Relaxed point defects in TiW3 (Fm-3m)

Each is one defect in a periodic cell, named by the atoms that it adds and removes. Nearby atoms may have rearranged, and its site needn't be the most stable one. Unless it was free, the lattice is the bulk crystal's, which may come from another functional.

One interstitial Ni atom (NiTi16W48), relaxed in r2SCAN with the lattice free:
65
Lattice="6.4144 -6.3506 -6.4144 6.3011 6.3506 6.3011 6.3011 -6.3506 6.3011" pbc="T T T"
Ti 9.55 -6.354 -3.276
Ti 6.415 -3.168 -3.216
W 7.97 -7.946 -1.658
W 7.97 -4.763 -1.658
W 12.706 -9.535 -0.107
Ti 6.361 -6.354 -0.051
W 9.542 -6.354 -0.101
Ti 12.712 -6.354 -0.113
W 6.356 -3.179 -0.058
Ti 9.515 -3.19 -0.117
W 12.706 -3.174 -0.107
W 9.431 -0.004 -0.073
Ti 12.135 -0.004 0.465
W 7.938 -7.944 1.504
W 11.126 -7.932 1.473
W 7.938 -4.765 1.504
W 11.126 -4.777 1.473
W 4.744 -1.587 1.543
W 7.9 -1.582 1.512
W 4.744 1.58 1.543
W 7.9 1.575 1.512
W 10.989 -10.984 1.61
W 10.989 -1.725 1.61
W 1.557 -1.57 1.557
W 1.557 1.563 1.557
Ti 15.876 -6.354 3.049
W 6.333 -6.354 3.06
Ti 9.534 -6.354 3.065
W 12.7 -6.354 3.058
Ti 6.316 -3.152 3.097
Ti 12.717 -3.19 3.085
W 9.525 -3.148 3.074
W 6.306 -0.004 3.124
Ti 9.465 -0.004 3.135
Ti 6.316 3.144 3.097
W 9.525 3.14 3.074
W 3.151 3.172 3.147
W 12.673 -0.004 3.168
W 14.257 -7.946 4.629
W 14.257 -4.763 4.629
W 8.031 -4.555 4.568
W 8.031 4.547 4.568
W 11.096 -7.944 4.662
W 11.096 -4.765 4.662
W 4.727 -1.596 4.722
W 7.891 -1.577 4.708
W 11.087 -1.582 4.7
W 4.727 1.588 4.722
W 7.891 1.569 4.708
W 11.087 1.575 4.7
Ni 7.088 -6.354 5.512
Ti 12.651 -6.354 6.238
W 12.657 -3.179 6.243
Ti 15.816 -3.168 6.184
W 9.539 -6.354 6.267
Ti 9.503 -3.152 6.283
W 9.475 -0.004 6.293
Ti 9.503 3.144 6.283
W 7.877 -1.596 7.872
W 11.057 -1.587 7.855
W 7.877 1.588 7.872
W 11.057 1.58 7.855
W 9.452 3.172 9.448
W 11.043 -1.57 11.043
W 11.043 1.563 11.043
